Relaxed point defects in LiLa4Zn3 (I4/mmm)

Each is one defect in a periodic cell, named by the atoms that it adds and removes. Nearby atoms may have rearranged, and its site needn't be the most stable one. Unless it was free, the lattice is the bulk crystal's, which may come from another functional.

One Li vacancy (La24Li5Zn18, net moment 1.8 μB), relaxed in r2SCAN:
47
Lattice="8.0233 2.6744 7.5502 2.6744 -8.0233 -7.5502 10.6977 10.6977 0" pbc="T T T"
Zn 10.627 -0.069 -7.536
La 2.711 -5.431 -5.599
La 10.804 2.672 -5.609
La 5.349 -2.662 -5.542
La 7.977 -0.017 -5.538
Zn 8.044 -2.71 -3.772
Zn 5.406 -5.373 -3.723
Zn 5.279 -0.004 -3.674
Zn 10.705 -0.021 -3.734
Zn 13.375 2.668 -3.678
Zn 10.727 5.362 -3.727
La 5.341 -2.695 -1.989
La 8.032 0.015 -1.995
La 13.369 -0.022 -1.973
La 10.667 2.67 -1.953
La 16.063 2.68 -1.959
La 13.385 5.371 -1.976
La 8.116 -5.36 -1.924
La 10.705 -2.753 -1.931
Zn 13.374 2.676 -0.056
Zn 7.96 -2.605 -0.018
Li 10.691 -0.052 0.014
Li 5.327 -0.025 -0.043
Li 5.349 5.349 0
Li 10.704 5.401 -0.014
Li 16.069 5.374 0.043
Zn 13.435 7.954 0.018
Zn 8.021 2.673 0.056
La 10.69 8.102 1.931
La 13.28 10.709 1.924
La 8.011 -0.022 1.976
La 5.332 2.669 1.959
La 10.728 2.679 1.953
La 13.363 5.334 1.995
La 8.026 5.371 1.973
La 16.055 8.044 1.989
Zn 10.668 -0.013 3.727
Zn 8.02 2.681 3.678
Zn 10.69 5.37 3.734
Zn 16.117 5.353 3.674
Zn 15.99 10.722 3.723
Zn 13.351 8.059 3.772
La 13.418 5.366 5.538
La 16.046 8.01 5.542
La 10.592 2.676 5.609
La 18.685 10.779 5.599
Zn 10.769 5.418 7.536

One La vacancy (La23Li6Zn18, net moment 2.9 μB), relaxed in r2SCAN:
47
Lattice="8.0233 2.6744 7.5502 2.6744 -8.0233 -7.5502 10.6977 10.6977 0" pbc="T T T"
La 5.371 -2.8 -5.567
La 8.017 -0.056 -5.582
La 10.88 2.692 -5.643
Li 2.672 -5.368 -5.437
Zn 2.707 -2.801 -3.863
Zn 8.108 -2.685 -3.771
Zn 10.679 -0.15 -3.753
Zn 5.309 -5.418 -3.746
Zn 5.346 -0.078 -3.741
Zn 13.355 2.741 -3.723
Zn 10.773 5.239 -3.733
La 8.023 -5.42 -2.036
La 5.405 -2.725 -1.956
La 8.047 -0.006 -1.964
La 13.355 0.006 -2.033
La 16.081 2.617 -1.975
La 13.385 5.326 -1.995
La 10.672 2.516 -1.893
La 10.724 -2.878 -1.835
Zn 7.986 -2.656 -0.013
Li 5.312 -0.025 0.019
Zn 13.419 2.64 -0.016
Li 5.36 5.275 -0.05
Li 10.72 5.346 -0.022
Li 16.084 5.312 0.042
Zn 7.973 7.912 0.004
Zn 13.426 7.935 0.022
Zn 7.972 2.637 0.057
Li 10.73 -0.381 0.171
La 10.729 2.608 1.929
La 8.037 5.314 1.936
La 10.709 8.032 1.945
La 13.156 10.775 1.857
La 8.061 -0.153 2.014
La 5.352 2.648 1.98
La 13.372 5.286 2.003
La 16.022 7.994 1.966
Zn 16.152 5.3 3.649
Zn 15.944 10.65 3.641
Zn 8.031 2.649 3.677
Zn 10.657 5.321 3.731
Zn 13.388 8.029 3.751
La 10.669 2.541 5.514
La 13.401 5.314 5.514
La 16.112 7.953 5.517
La 18.668 10.754 5.576
Zn 10.807 5.387 7.476

One Zn vacancy (La24Li6Zn17, net moment 2.8 μB), relaxed in r2SCAN:
47
Lattice="8.0233 2.6744 7.5502 2.6744 -8.0233 -7.5502 10.6977 10.6977 0" pbc="T T T"
La 2.672 -5.403 -5.552
La 5.354 -2.692 -5.598
La 8.042 0.001 -5.591
La 10.748 2.677 -5.543
Zn 8.019 -2.676 -3.784
Zn 5.356 -5.33 -3.743
Zn 10.672 0.001 -3.726
Zn 10.682 5.36 -3.749
La 8.013 -5.366 -1.967
La 5.334 -2.65 -1.973
La 10.714 -2.658 -1.964
La 7.98 0.011 -1.967
La 13.373 0.005 -2
La 10.694 2.683 -1.973
La 16.044 2.672 -1.998
La 13.38 5.343 -1.993
Zn 8.036 -2.689 0.008
Li 5.298 0.018 0.045
Li 10.691 -0.015 0.008
Zn 2.681 2.667 -0.004
Zn 8.036 2.68 -0.034
Zn 18.718 2.677 -0.004
Li 16.078 5.341 0.002
Li 10.703 5.379 0.022
Zn 13.346 8.026 0
Zn 13.37 2.676 0.053
La 8.022 0.018 1.982
La 5.383 2.672 1.987
La 10.664 2.673 1.986
La 8.02 5.334 1.993
La 13.38 5.368 1.958
La 16.045 8.016 1.954
La 10.678 8.077 2.01
La 13.321 10.704 2.006
Zn 10.703 -0.04 3.723
Zn 13.383 2.673 3.738
Zn 16.08 5.346 3.738
Zn 10.706 5.378 3.731
Zn 16.022 10.685 3.733
Zn 13.385 8.014 3.817
Zn 8.015 2.682 3.874
La 10.732 2.668 5.532
La 13.369 5.329 5.56
La 16.05 8.023 5.587
La 18.73 10.683 5.569
Li 8.042 2.668 7.425
Li 13.371 8.016 7.521
